Relaxed point defects in LiCuGa2S4 (I-4)

Each is one defect in a periodic cell, named by the atoms that it adds and removes. Nearby atoms may have rearranged, and its site needn't be the most stable one. Unless it was free, the lattice is the bulk crystal's, which may come from another functional.

One S vacancy (Cu6Ga12Li6S23, charge +2), relaxed in r2SCAN:
47
Lattice="2.7048 -8.1142 -5.2355 2.7048 8.1142 -5.2355 8.1142 -2.7048 5.2355" pbc="T T T"
Cu 5.412 -2.713 -7.833
Cu 5.43 2.692 -7.842
S 4.08 -4.092 -6.558
S 6.87 -1.397 -6.604
S 4.123 1.234 -6.615
Ga 5.113 -0.499 -5.657
Ga 5.334 -5.421 -5.196
Li 8.151 -2.759 -5.144
S 4.082 4.122 -3.998
S 4.074 -6.768 -3.89
S 6.706 -4.139 -3.899
S 12.123 -4.121 -3.913
S 4.129 -1.295 -3.853
S 9.538 -1.337 -3.944
Ga 5.468 -8.079 -2.664
Ga 10.787 -2.746 -2.674
Cu 2.669 0.068 -2.656
Cu 8.108 -5.417 -2.579
Ga 5.445 -2.756 -2.617
Cu 8.483 -0.295 -2.304
Ga 5.063 3.159 -2.27
S 1.418 -1.355 -1.371
S 6.794 -1.397 -1.353
S 3.997 1.442 -1.353
S 9.438 1.446 -1.359
S 6.858 4.067 -1.366
S 9.458 -9.398 -1.34
S 6.786 -6.812 -1.299
S 4.021 -4.017 -1.321
S 9.436 -4.011 -1.333
Li 10.815 -0.045 -0.061
Ga 8.158 -8.103 -0.008
Li 10.783 -5.425 0.045
Li 5.487 -5.334 -0.026
Ga 8.122 -2.696 -0.002
Ga 2.747 -2.626 -0.042
Li 5.435 0.038 -0.042
Ga 8.094 2.665 0.022
Li 10.805 5.388 -0.025
S 6.826 -4 1.345
S 4.052 -1.35 1.302
S 9.411 -1.345 1.303
S 6.777 1.394 1.342
S 9.424 -6.818 1.376
Ga 8.148 -5.378 2.601
Cu 5.452 -2.631 2.585
Ga 8.109 0.018 2.602

One S vacancy (Cu6Ga12Li6S23, charge -2), relaxed in r2SCAN:
47
Lattice="2.7048 -8.1142 -5.2355 2.7048 8.1142 -5.2355 8.1142 -2.7048 5.2355" pbc="T T T"
Cu 5.485 -2.867 -7.95
Ga 8.088 -0.088 -7.893
Cu 5.358 2.693 -7.866
S 6.695 -1.364 -6.714
S 4.081 -4.106 -6.582
S 4 1.342 -6.611
Ga 5.425 -5.457 -5.281
Li 7.995 -2.659 -5.27
Li 2.774 -2.593 -5.222
Ga 5.835 0.391 -5.201
Li 2.727 2.705 -5.19
Ga 5.373 5.336 -5.224
Li 7.789 2.421 -5.058
S 4.096 -6.738 -3.916
S 6.674 -4.096 -3.905
S 9.434 -1.269 -3.928
S 4.236 -1.211 -3.95
S 4.244 3.954 -3.893
S 12.139 -4.083 -3.83
Ga 5.344 -2.684 -2.668
Ga 5.958 2.364 -2.728
Cu 8.066 -5.423 -2.62
Ga 10.794 -2.648 -2.615
Cu 2.768 -0.035 -2.616
Cu 8.1 5.388 -2.614
Cu 8.266 -0.075 -2.389
S 4.023 -4.037 -1.351
S 9.385 -3.995 -1.353
S 1.394 -1.417 -1.355
S 4.03 1.435 -1.376
S 9.405 -9.392 -1.341
S 6.716 -6.812 -1.342
S 6.766 -1.399 -1.331
S 9.433 1.469 -1.279
S 6.813 4.149 -1.195
Ga 8.065 -8.083 -0.024
Ga 8.061 -2.725 0.009
Li 5.359 0.054 -0.041
Ga 8.097 2.831 0.037
Li 10.801 5.398 -0.004
S 9.398 -6.76 1.29
S 6.732 -4.086 1.303
S 4.03 -1.403 1.274
S 6.808 1.405 1.327
S 9.372 -1.424 1.359
Ga 8.103 -5.396 2.606
Ga 8.101 0.018 2.617

One S vacancy (Cu6Ga12Li6S23, charge +1, atomic moments summing to 0.5 μB), relaxed in r2SCAN:
47
Lattice="2.7048 -8.1142 -5.2355 2.7048 8.1142 -5.2355 8.1142 -2.7048 5.2355" pbc="T T T"
Cu 5.414 -2.678 -7.844
S 4.101 -4.094 -6.574
S 6.754 -1.289 -6.573
S 4.084 1.319 -6.61
Ga 5.27 -0.122 -5.359
Ga 5.42 -5.405 -5.255
Li 8.115 -2.766 -5.28
Li 2.71 -2.701 -5.227
Li 8.062 2.693 -5.151
S 9.528 -1.362 -3.969
S 4.111 -6.719 -3.916
S 6.724 -4.103 -3.902
S 12.124 -4.105 -3.921
S 4.086 4.136 -3.913
S 4.115 -1.298 -3.844
Ga 5.381 2.692 -2.678
Ga 5.431 -8.076 -2.642
Cu 2.728 -5.4 -2.628
Cu 8.104 -5.416 -2.59
Ga 5.439 -2.742 -2.607
Ga 10.808 -2.74 -2.649
Cu 2.674 0.031 -2.609
Cu 8.446 -0.291 -2.352
S 9.434 -9.396 -1.353
S 4.027 1.391 -1.355
S 9.431 1.423 -1.37
S 6.816 3.979 -1.403
S 6.761 -6.782 -1.293
S 4.02 -4.009 -1.313
S 9.436 -4.008 -1.333
S 1.381 -1.379 -1.345
S 6.791 -1.391 -1.331
Li 10.807 -10.802 -0.013
Ga 8.134 -8.094 -0.021
Ga 2.699 -2.666 -0.009
Ga 8.12 -2.703 0.005
Li 5.403 0.019 0.003
Li 10.815 0.018 -0.004
Ga 8.092 2.693 -0.012
S 9.423 -6.799 1.34
S 6.814 -4.015 1.337
S 4.01 -1.372 1.34
S 9.413 -1.37 1.326
S 6.8 1.398 1.343
Ga 8.137 -5.391 2.6
Cu 5.419 -2.689 2.623
Ga 8.118 0.018 2.609

One S vacancy (Cu6Ga12Li6S23, charge -1, atomic moments summing to 0.7 μB), relaxed in r2SCAN:
47
Lattice="2.7048 -8.1142 -5.2355 2.7048 8.1142 -5.2355 8.1142 -2.7048 5.2355" pbc="T T T"
Cu 5.437 -2.712 -7.86
Ga 8.088 -0.035 -7.857
Cu 5.395 2.689 -7.847
S 4.09 -4.103 -6.576
S 6.7 -1.273 -6.594
S 4.073 1.32 -6.557
Ga 5.447 -5.435 -5.286
Li 8.056 -2.718 -5.318
Li 2.755 -2.647 -5.216
Ga 5.368 5.401 -5.233
Li 7.882 2.529 -5.075
Ga 5.689 0.314 -5.029
S 9.522 -1.366 -3.956
S 4.118 -6.72 -3.92
S 6.702 -4.099 -3.903
S 12.12 -4.095 -3.894
S 4.196 -1.26 -3.913
S 4.111 4.09 -3.905
Ga 5.624 2.486 -2.902
Cu 8.08 -5.427 -2.601
Ga 5.375 -2.712 -2.643
Ga 10.855 -2.695 -2.583
Cu 2.739 -0.014 -2.626
Cu 8.096 5.396 -2.611
Cu 8.399 -0.259 -2.384
S 9.418 -9.401 -1.36
S 1.377 -1.394 -1.363
S 4.048 1.42 -1.398
S 9.4 1.438 -1.355
S 6.772 4.016 -1.355
S 6.735 -6.798 -1.301
S 4.014 -4.022 -1.315
S 9.42 -4.014 -1.341
S 6.777 -1.402 -1.332
Li 10.808 -10.81 -0.004
Ga 8.106 -8.095 -0.02
Ga 8.096 -2.724 -0.001
Li 5.372 0.039 -0.026
Li 10.813 0.021 -0.005
Ga 8.064 2.773 -0.013
S 9.415 -6.786 1.321
S 6.768 -4.057 1.306
S 4.005 -1.379 1.309
S 9.394 -1.403 1.336
S 6.803 1.397 1.331
Ga 8.112 -5.4 2.596
Ga 8.116 0.017 2.608

One Li vacancy (Cu6Ga12Li5S24, charge -1), loosely relaxed in r2SCAN:
47
Lattice="2.7048 -8.1142 -5.2355 2.7048 8.1142 -5.2355 8.1142 -2.7048 5.2355" pbc="T T T"
Cu 5.383 -2.686 -7.878
S 4.096 -4.111 -6.582
S 6.724 -1.301 -6.576
S 4.089 1.299 -6.574
Ga 5.372 -5.438 -5.219
Li 8.113 -2.708 -5.241
Ga 5.405 -0.004 -5.243
S 4.069 -6.781 -3.955
S 12.16 -4.052 -3.952
S 6.698 -4.1 -3.904
S 4.104 -1.32 -3.894
S 9.521 -1.323 -3.9
S 6.703 1.314 -3.897
S 4.113 4.088 -3.896
Ga 5.383 -8.093 -2.654
Ga 10.853 -2.732 -2.658
Cu 2.735 -5.439 -2.648
Cu 8.112 -5.418 -2.62
Ga 5.404 -2.716 -2.619
Cu 2.675 -0.029 -2.586
Cu 8.12 -0.003 -2.618
Ga 5.409 2.708 -2.605
S 9.436 -4.005 -1.352
S 9.471 -9.445 -1.291
S 6.793 -6.824 -1.345
S 4.012 -4.009 -1.343
S 1.346 -1.375 -1.287
S 6.799 -1.413 -1.341
S 4.017 1.401 -1.338
S 9.429 1.407 -1.343
S 6.808 4.001 -1.333
Ga 8.133 -8.138 -0.024
Li 5.412 -5.415 -0.006
Li 10.815 -5.42 -0.006
Ga 2.683 -2.68 -0.02
Ga 8.122 -2.713 0.002
Li 5.406 -0.004 0.003
Li 10.812 0 -0.002
Ga 8.145 2.718 0.03
S 9.411 -6.798 1.34
S 6.818 -4.029 1.333
S 4.006 -1.395 1.344
S 9.413 -1.39 1.339
S 6.821 1.379 1.338
Ga 8.144 -5.39 2.645
Cu 5.434 -2.682 2.645
Ga 8.088 -0.028 2.65

One Ga vacancy (Cu6Ga11Li6S24, charge -3), relaxed in r2SCAN:
47
Lattice="2.7048 -8.1142 -5.2355 2.7048 8.1142 -5.2355 8.1142 -2.7048 5.2355" pbc="T T T"
Cu 5.46 -2.772 -7.911
Ga 8.107 -0.038 -7.857
Cu 5.389 2.709 -7.804
S 4.082 -4.106 -6.551
S 6.733 -1.342 -6.588
S 4.099 1.272 -6.53
Ga 5.445 -5.528 -5.299
Li 8.169 -2.802 -5.309
Ga 5.547 0.028 -5.164
Ga 10.812 -0.012 -5.24
Li 8.023 2.644 -5.178
Li 2.782 2.777 -5.172
Ga 5.296 5.378 -5.167
Li 2.704 8.105 -5.232
S 4.079 -6.731 -3.857
S 6.673 -4.106 -3.907
S 12.147 -4.105 -3.866
S 4.111 -1.327 -3.919
S 9.535 -1.345 -3.902
S 6.684 1.319 -3.85
S 4.169 4.068 -3.865
Cu 8.106 0.023 -2.694
Cu 8.111 -5.414 -2.645
Ga 5.386 -2.713 -2.627
Ga 10.866 -2.705 -2.617
Cu 2.741 0.039 -2.564
Ga 10.784 2.702 -2.588
Cu 8.072 5.402 -2.556
S 9.448 -9.392 -1.351
S 1.375 -1.385 -1.377
S 6.802 -1.407 -1.355
S 4.023 1.461 -1.391
S 6.798 3.965 -1.389
S 6.796 -6.816 -1.338
S 4.005 -3.976 -1.321
S 9.426 -3.999 -1.347
S 9.434 1.387 -1.321
Li 5.34 0.082 -0.091
Ga 8.078 2.817 -0.075
Li 10.815 -5.407 0.001
Ga 8.097 -2.695 0
S 9.398 -6.797 1.343
S 6.802 -4.023 1.328
S 4.012 -1.362 1.308
S 9.41 -1.382 1.324
S 6.831 1.397 1.307
Ga 8.132 0.042 2.599

One Ga vacancy (Cu6Ga11Li6S24, charge -2, atomic moments summing to 0.8 μB), relaxed in r2SCAN:
47
Lattice="2.7048 -8.1142 -5.2355 2.7048 8.1142 -5.2355 8.1142 -2.7048 5.2355" pbc="T T T"
Li 5.409 -0.003 -10.466
Cu 5.466 -2.773 -7.934
Ga 8.115 -0.02 -7.86
Cu 5.397 2.706 -7.809
S 4.085 -4.104 -6.56
S 6.734 -1.331 -6.592
S 4.102 1.274 -6.536
Ga 5.445 -5.509 -5.291
Li 8.17 -2.793 -5.305
Ga 5.516 0.016 -5.177
Ga 10.811 -0.004 -5.237
Li 2.763 2.729 -5.18
Li 8.034 2.661 -5.182
Ga 5.354 5.397 -5.18
S 4.086 -6.727 -3.866
S 6.682 -4.1 -3.912
S 12.143 -4.109 -3.869
S 4.104 -1.324 -3.911
S 9.53 -1.344 -3.896
S 6.691 1.307 -3.868
S 4.143 4.087 -3.905
Cu 8.104 0.033 -2.687
Cu 8.103 -5.416 -2.644
Ga 5.391 -2.715 -2.631
Ga 10.853 -2.711 -2.599
Cu 2.728 0.06 -2.55
Ga 10.796 2.698 -2.593
Cu 8.067 5.399 -2.553
S 1.387 -1.388 -1.361
S 4.023 1.464 -1.396
S 6.798 3.968 -1.386
S 9.441 -9.395 -1.344
S 6.793 -6.81 -1.332
S 4.013 -3.983 -1.322
S 9.424 -4.012 -1.341
S 6.801 -1.413 -1.35
S 9.439 1.387 -1.315
Li 5.357 0.083 -0.093
Ga 8.067 2.797 -0.072
Li 10.815 -5.414 0.006
Ga 8.093 -2.713 0.001
S 9.402 -6.802 1.348
S 6.802 -4.026 1.342
S 4.029 -1.354 1.313
S 9.394 -1.394 1.335
S 6.824 1.398 1.311
Ga 8.115 0.039 2.606

One interstitial S atom (Cu6Ga12Li6S25, charge -2), loosely relaxed in r2SCAN:
49
Lattice="2.7048 -8.1142 -5.2355 2.7048 8.1142 -5.2355 8.1142 -2.7048 5.2355" pbc="T T T"
Cu 5.421 2.669 -7.822
Ga 8.132 -0.152 -7.695
Cu 5.593 -3.145 -7.441
S 6.706 -1.43 -6.452
S 4.077 1.301 -6.546
S 4.253 -4.52 -6.115
Li 2.834 -2.807 -5.406
Li 8.187 -2.749 -5.152
Ga 10.875 -0.09 -5.223
Ga 5.365 -0.038 -5.229
Li 8.114 2.686 -5.237
Ga 5.342 5.362 -5.213
Ga 5.681 -5.631 -4.954
S 11.957 -3.219 -4.547
S 4.057 -1.353 -3.905
S 6.679 1.306 -3.935
S 4.099 3.987 -3.896
S 9.429 -1.194 -3.836
S 4.22 -6.844 -3.693
S 6.836 -4.102 -3.741
S 11.678 -5.732 -3.107
Ga 10.85 -2.653 -2.728
Cu 2.606 0.018 -2.672
Ga 10.808 2.667 -2.652
Ga 5.393 -2.733 -2.64
Cu 8.051 0.087 -2.589
Ga 5.407 2.653 -2.591
Cu 8.18 -5.534 -2.544
S 9.462 -9.209 -1.571
S 9.502 -4.001 -1.371
S 1.381 -1.439 -1.362
S 6.793 -1.433 -1.377
S 4.026 1.279 -1.39
S 9.379 1.484 -1.35
S 6.771 4.026 -1.408
S 6.798 -6.876 -1.26
S 4.015 -4.009 -1.317
Li 0.298 0.451 -0.323
Ga 8.158 -2.713 -0.054
Li 5.238 -0.238 -0.142
Li 10.729 0.024 -0.035
Ga 8.096 2.827 0.107
S 6.368 1.335 0.981
S 9.459 -6.815 1.324
S 6.839 -4.031 1.291
S 9.343 -1.334 1.295
S 3.947 -1.469 1.358
Ga 7.999 0.354 2.344
Cu 5.463 -2.691 2.599

One interstitial S atom (Cu6Ga12Li6S25, charge -1, atomic moments summing to 0.7 μB), relaxed in r2SCAN:
49
Lattice="2.7048 -8.1142 -5.2355 2.7048 8.1142 -5.2355 8.1142 -2.7048 5.2355" pbc="T T T"
Cu 5.409 2.685 -7.84
Ga 8.14 -0.106 -7.737
Cu 5.72 -3.097 -7.494
S 4.083 1.28 -6.582
S 6.762 -1.399 -6.463
S 4.216 -4.377 -6.22
Li 2.766 -2.741 -5.343
Ga 5.366 -0.056 -5.252
Li 8.209 -2.771 -5.18
Li 8.12 2.699 -5.218
Ga 5.386 5.354 -5.22
Ga 5.598 -5.621 -5.036
S 11.792 -3.33 -4.528
S 6.673 1.289 -3.96
S 4.068 -1.347 -3.901
S 9.409 -1.174 -3.876
S 4.127 3.959 -3.937
S 4.172 -6.829 -3.752
S 6.784 -4.113 -3.82
S 11.858 -5.515 -3.186
Ga 10.754 -2.606 -2.688
Cu 8.154 -5.464 -2.57
Ga 5.398 -2.736 -2.638
Cu 2.63 0.003 -2.649
Cu 8.017 0.071 -2.608
Ga 5.4 2.621 -2.63
Ga 10.805 2.678 -2.635
S 9.473 -9.25 -1.469
S 9.458 -3.98 -1.358
S 6.786 -1.429 -1.368
S 4.037 1.28 -1.357
S 9.39 1.416 -1.374
S 6.756 3.955 -1.421
S 6.792 -6.829 -1.295
S 4.03 -4.029 -1.331
S 1.391 -1.452 -1.343
Li 0.206 0.254 -0.216
Li 5.285 -0.214 -0.081
Li 10.76 -0.011 -0.059
Ga 8.142 -8.14 0.001
Ga 8.137 -2.684 -0.011
Ga 8.025 2.657 0.024
S 6.483 1.289 1.137
S 9.443 -6.794 1.329
S 6.834 -4.014 1.325
S 9.383 -1.325 1.329
S 3.966 -1.472 1.377
Ga 8.136 0.328 2.483
Cu 5.459 -2.694 2.652

One interstitial Ga atom (Cu6Ga13Li6S24, charge +3), loosely relaxed in r2SCAN:
49
Lattice="2.7048 -8.1142 -5.2355 2.7048 8.1142 -5.2355 8.1142 -2.7048 5.2355" pbc="T T T"
Li 5.42 -0.026 -10.361
Cu 5.446 2.741 -7.779
Cu 5.432 -2.68 -7.746
Ga 8.134 0.081 -7.72
S 4.167 -4.131 -6.504
S 6.783 -1.301 -6.519
S 4.147 1.33 -6.512
Li 2.727 -2.689 -5.211
Li 8.186 -2.656 -5.193
Ga 5.472 0.036 -5.212
Li 2.773 2.739 -5.214
Ga 5.4 -5.426 -5.115
Ga 10.85 0.012 -5.126
Ga 5.33 5.277 -5.143
S 6.826 -4.127 -3.888
S 4.157 -1.301 -3.851
S 6.799 1.314 -3.865
S 4.123 -6.728 -3.81
S 12.135 -4.11 -3.781
S 9.534 -1.298 -3.81
S 4.121 4.058 -3.743
Ga 5.483 -2.796 -2.718
Cu 2.579 0.126 -2.637
Ga 5.566 2.696 -2.593
Cu 8.151 -5.398 -2.509
Ga 10.851 -2.661 -2.542
Cu 8.165 0.034 -2.537
Li 3.949 -1.3 -1.393
S 6.86 -6.789 -1.253
S 4.078 -3.961 -1.289
S 9.437 -3.961 -1.28
S 1.443 -1.394 -1.258
S 6.784 -1.332 -1.254
S 9.485 1.427 -1.276
S 6.835 4.04 -1.284
S 9.439 -9.436 -1.236
S 4.125 1.322 -1.235
Li 5.472 -5.379 0.047
Ga 8.217 2.785 -0.002
Ga 8.16 -2.726 0.112
Ga 5.552 0.069 0.173
S 9.418 -1.288 1.345
S 9.477 -6.774 1.391
S 6.841 -4 1.415
S 4.086 -1.332 1.357
S 6.849 1.409 1.43
Ga 8.16 -5.413 2.644
Cu 5.457 -2.682 2.675
Ga 8.159 -0.064 2.792

One interstitial Ga atom (Cu6Ga13Li6S24, charge +1), loosely relaxed in r2SCAN:
49
Lattice="2.7048 -8.1142 -5.2355 2.7048 8.1142 -5.2355 8.1142 -2.7048 5.2355" pbc="T T T"
Li 5.438 0.002 -10.42
Cu 5.405 -2.669 -7.83
Ga 8.047 0.083 -7.774
Cu 5.408 2.731 -7.806
S 4.086 1.328 -6.552
S 4.091 -4.06 -6.549
S 6.7 -1.272 -6.535
Ga 5.36 5.409 -5.26
Ga 5.381 -5.383 -5.213
Li 8.067 -2.653 -5.183
Ga 5.376 0.018 -5.21
Ga 10.794 0.029 -5.171
Li 2.707 2.73 -5.24
Li 8.089 2.704 -5.221
S 4.08 -6.685 -3.868
S 6.708 -4.108 -3.893
S 12.14 -4.058 -3.884
S 4.091 -1.332 -3.898
S 9.508 -1.304 -3.873
S 6.675 1.35 -3.882
S 4.066 4.134 -3.902
Ga 5.391 -2.728 -2.652
Cu 8.117 0.058 -2.653
Cu 8.101 -5.401 -2.612
Ga 10.84 -2.676 -2.61
Cu 2.693 -0.056 -2.631
Ga 5.352 2.737 -2.649
Ga 10.837 2.664 -2.568
Cu 8.141 5.18 -2.371
S 6.866 -1.439 -1.461
S 9.474 -4.039 -1.36
S 3.908 1.47 -1.416
S 6.803 -6.784 -1.304
S 4.026 -3.981 -1.306
S 1.363 -1.382 -1.33
S 9.405 1.412 -1.314
S 9.44 -9.399 -1.233
S 6.686 3.973 -1.242
Li 5.474 0.278 -0.328
Li 10.801 -5.414 0.027
Ga 8.21 -2.736 -0.043
Ga 8.14 2.749 0.025
S 6.847 -4.085 1.344
Ga 6.324 -1.351 1.295
S 9.495 -1.403 1.329
S 9.427 -6.793 1.372
S 3.862 -1.342 1.368
S 6.831 1.45 1.361
Ga 8.195 0.02 2.634

S in place of one Li atom (Cu6Ga12Li5S25, charge +1), loosely relaxed in r2SCAN:
48
Lattice="2.7048 -8.1142 -5.2355 2.7048 8.1142 -5.2355 8.1142 -2.7048 5.2355" pbc="T T T"
Cu 5.465 -2.734 -7.835
S 4.103 -4.088 -6.58
S 6.717 -1.26 -6.612
S 4.136 1.338 -6.586
Li 8.121 -2.673 -5.312
Ga 5.454 -5.367 -5.214
Li 2.714 -2.7 -5.234
Ga 5.411 -0.004 -5.233
Li 2.707 2.676 -5.223
Li 8.106 2.724 -5.205
Ga 5.488 5.369 -5.173
S 4.144 -6.642 -3.923
S 12.052 -4.242 -3.9
S 6.763 -4.022 -3.923
S 4.108 -1.321 -3.884
S 9.515 -1.322 -3.933
S 6.717 1.304 -3.899
S 4.119 4.067 -3.916
Cu 8.06 5.408 -2.667
Ga 5.383 -8.023 -2.645
Cu 2.749 -5.382 -2.639
Cu 8.095 -5.371 -2.624
Ga 5.443 -2.699 -2.611
Ga 10.795 -2.593 -2.559
Cu 2.724 -0.028 -2.58
Cu 8.109 -0.026 -2.633
Ga 5.406 2.673 -2.625
Ga 10.787 2.676 -2.636
S 9.28 -9.324 -1.419
S 9.464 -3.997 -1.357
S 1.464 -1.481 -1.36
S 6.795 3.984 -1.362
S 6.778 -6.743 -1.337
S 4.045 -4.001 -1.34
S 6.816 -1.401 -1.321
S 4.031 1.412 -1.324
S 9.44 1.351 -1.345
S 10.318 4.854 -0.267
Ga 8.001 2.561 -0.081
Ga 8.069 -8.026 0.021
Ga 8.127 -2.71 0.002
Li 5.396 -0.023 -0.011
S 9.426 -6.785 1.337
S 6.821 -4.01 1.349
S 3.986 -1.346 1.346
S 9.43 -1.411 1.364
S 6.767 1.347 1.369
Ga 8.149 0 2.623

S in place of one Li atom (Cu6Ga12Li5S25, charge +3), loosely relaxed in r2SCAN:
48
Lattice="2.7048 -8.1142 -5.2355 2.7048 8.1142 -5.2355 8.1142 -2.7048 5.2355" pbc="T T T"
Cu 5.409 -2.734 -7.868
Cu 5.319 2.723 -7.834
Ga 8.18 -0.177 -7.734
S 4.057 -4.085 -6.594
S 4.089 1.28 -6.572
S 6.7 -1.356 -6.546
Ga 5.5 -5.31 -5.4
Li 2.714 2.699 -5.251
Li 8.091 -2.767 -5.192
Ga 5.415 0.006 -5.219
Li 8.128 2.708 -5.212
Ga 5.433 5.337 -5.217
S 2.78 -7.726 -5.097
Ga 10.736 0.046 -5.148
S 4.049 -6.639 -3.891
S 6.675 -4.167 -3.868
S 9.498 -1.354 -3.886
S 4.114 -1.344 -3.936
S 6.731 1.305 -3.9
S 4.111 4.066 -3.901
S 12.07 -4.2 -3.8
Cu 8.115 -5.455 -2.624
Ga 5.392 -2.714 -2.634
Ga 10.778 -2.717 -2.564
Cu 2.729 -0.061 -2.642
Cu 8.105 -0.018 -2.611
Ga 5.438 2.697 -2.64
Ga 10.784 2.723 -2.616
S 9.4 -9.34 -1.375
S 6.775 -6.825 -1.357
S 4.021 -4.052 -1.364
S 1.504 -1.451 -1.403
S 6.784 -1.423 -1.365
S 4.028 1.386 -1.379
S 9.444 1.388 -1.351
S 9.383 -4.038 -1.343
S 6.792 4.016 -1.339
Ga 8.099 2.677 -0.068
Li 10.787 -5.384 -0.012
Ga 8.097 -2.711 -0.016
Li 5.424 0.013 -0.04
S 9.399 -6.771 1.326
S 4.032 -1.391 1.314
S 9.446 -1.418 1.306
S 6.812 1.395 1.326
S 6.801 -3.993 1.361
Ga 8.199 0.03 2.495
Cu 5.41 -2.658 2.65

S in place of one Li atom (Cu6Ga12Li5S25, charge -1), loosely relaxed in r2SCAN:
48
Lattice="2.7048 -8.1142 -5.2355 2.7048 8.1142 -5.2355 8.1142 -2.7048 5.2355" pbc="T T T"
Cu 5.506 -2.576 -7.97
S 4.369 -3.987 -6.559
S 6.81 -1.305 -6.57
S 4.173 1.239 -6.601
Li 2.803 2.702 -5.374
Ga 5.365 5.363 -5.308
Ga 5.512 -5.409 -5.177
Li 2.747 -2.839 -5.216
Li 8.148 -2.724 -5.219
Ga 5.448 -0.063 -5.236
Ga 10.528 0.046 -5.118
Li 8.01 2.793 -5.11
S 12.17 -4.011 -3.983
S 4.174 -6.737 -3.931
S 4.175 -1.406 -3.89
S 6.7 1.264 -3.86
S 4.119 4.027 -3.921
S 6.834 -4.129 -3.819
S 9.413 -1.371 -3.736
Cu 2.746 -5.462 -2.678
Cu 7.835 5.139 -2.698
Ga 5.419 -8.066 -2.627
Ga 5.472 -2.766 -2.574
Ga 10.863 -2.771 -2.607
Cu 2.736 -0.113 -2.617
Ga 5.352 2.603 -2.595
Ga 10.828 2.695 -2.589
Cu 8.188 -5.508 -2.514
Cu 8.041 -0.015 -2.487
S 8.591 -9.252 -1.626
S 4.017 -4.055 -1.366
S 6.633 -6.672 -1.254
S 9.491 -4.059 -1.272
S 1.376 -1.446 -1.337
S 4.03 1.3 -1.287
S 9.423 1.395 -1.318
S 6.711 3.844 -1.253
S 6.778 -1.449 -1.224
S 10.505 -9.568 -0.996
Ga 8.185 -2.72 0.051
Ga 8.157 2.66 0.104
Li 5.463 -0.02 0.157
S 9.643 -1.416 1.218
S 9.343 -6.875 1.336
S 3.913 -1.432 1.28
S 6.83 -3.998 1.388
S 6.977 1.281 1.506
Ga 8.526 -0.026 2.677

S in place of one Li atom (Cu6Ga12Li5S25, charge +2, atomic moments summing to 0.8 μB), loosely relaxed in r2SCAN:
48
Lattice="2.7048 -8.1142 -5.2355 2.7048 8.1142 -5.2355 8.1142 -2.7048 5.2355" pbc="T T T"
Cu 5.457 -2.728 -7.831
S 4.106 -4.087 -6.577
S 6.711 -1.28 -6.588
S 4.126 1.334 -6.585
Li 2.718 -2.687 -5.253
Li 8.104 -2.703 -5.284
Ga 5.437 -5.385 -5.222
Ga 5.401 -0.006 -5.224
Li 2.706 2.672 -5.224
Li 8.086 2.726 -5.21
Ga 5.478 5.332 -5.148
S 4.119 -6.684 -3.902
S 12.112 -4.211 -3.932
S 6.733 -4.055 -3.907
S 4.091 -1.316 -3.882
S 9.502 -1.313 -3.944
S 6.708 1.305 -3.9
S 4.103 4.051 -3.895
Cu 2.743 -5.388 -2.661
Ga 10.785 2.665 -2.653
Ga 5.386 -8.064 -2.606
Cu 8.112 -5.367 -2.626
Ga 5.437 -2.689 -2.622
Ga 10.788 -2.572 -2.577
Cu 2.712 -0.033 -2.563
Cu 8.096 -0.022 -2.636
Ga 5.397 2.654 -2.616
Cu 8.135 5.408 -2.596
S 9.296 -9.253 -1.418
S 6.76 -6.723 -1.352
S 4.029 -4.001 -1.358
S 9.473 -3.99 -1.378
S 9.449 1.347 -1.36
S 6.791 3.985 -1.362
S 1.453 -1.487 -1.337
S 6.81 -1.401 -1.325
S 4.024 1.39 -1.304
S 10.349 4.897 -0.31
Ga 8.031 2.57 -0.103
Ga 8.032 -8.002 0.018
Ga 8.142 -2.699 -0.018
Li 5.407 -0.031 0.016
S 9.423 -6.771 1.314
S 6.833 -4.013 1.328
S 4.002 -1.39 1.387
S 9.436 -1.413 1.367
S 6.791 1.381 1.353
Ga 8.17 0.032 2.59

S in place of one Cu atom (Cu5Ga12Li6S25, charge +1), loosely relaxed in r2SCAN:
48
Lattice="2.7048 -8.1142 -5.2355 2.7048 8.1142 -5.2355 8.1142 -2.7048 5.2355" pbc="T T T"
Li 5.396 0.002 -10.397
S 4.809 2.21 -8.129
Cu 5.408 -2.719 -7.882
S 6.7 -1.239 -6.667
S 4.129 -4.101 -6.549
S 3.795 1.229 -6.524
Ga 5.542 -5.372 -5.277
Li 8.04 -2.691 -5.337
Ga 10.722 -0.131 -5.278
Ga 5.512 0.023 -5.224
Li 2.778 -2.763 -5.125
S 4.373 -6.885 -4.081
S 6.777 1.398 -3.969
S 6.777 -4.053 -3.896
S 12.073 -4.11 -3.879
S 9.411 -1.379 -3.909
S 4.168 -1.248 -3.921
S 4.175 4.158 -3.93
Ga 5.537 -8.154 -2.654
Ga 10.614 -2.877 -2.666
Ga 5.462 2.757 -2.666
Cu 8.085 -5.433 -2.605
Ga 5.494 -2.631 -2.611
Cu 2.754 0.035 -2.624
Cu 8.121 0.062 -2.645
Ga 10.768 2.83 -2.438
S 4.102 -3.874 -1.386
S 4.11 1.443 -1.405
S 9.473 -9.431 -1.3
S 6.802 -6.834 -1.311
S 1.433 -1.325 -1.309
S 6.875 -1.342 -1.332
S 9.396 1.429 -1.309
S 6.811 4.034 -1.332
S 9.382 -4.116 -1.23
Li 5.432 -5.32 -0.088
Ga 2.812 -2.651 -0.025
Ga 8.123 -2.674 0.029
Li 5.437 0.026 -0.027
Ga 8.052 2.7 0.024
Li 10.737 0.147 0.136
S 6.845 -4.041 1.346
S 4.147 -1.416 1.35
S 9.423 -1.37 1.369
S 6.797 1.375 1.374
S 9.24 -6.908 1.46
Cu 5.484 -2.739 2.648
Ga 8.127 0.017 2.654
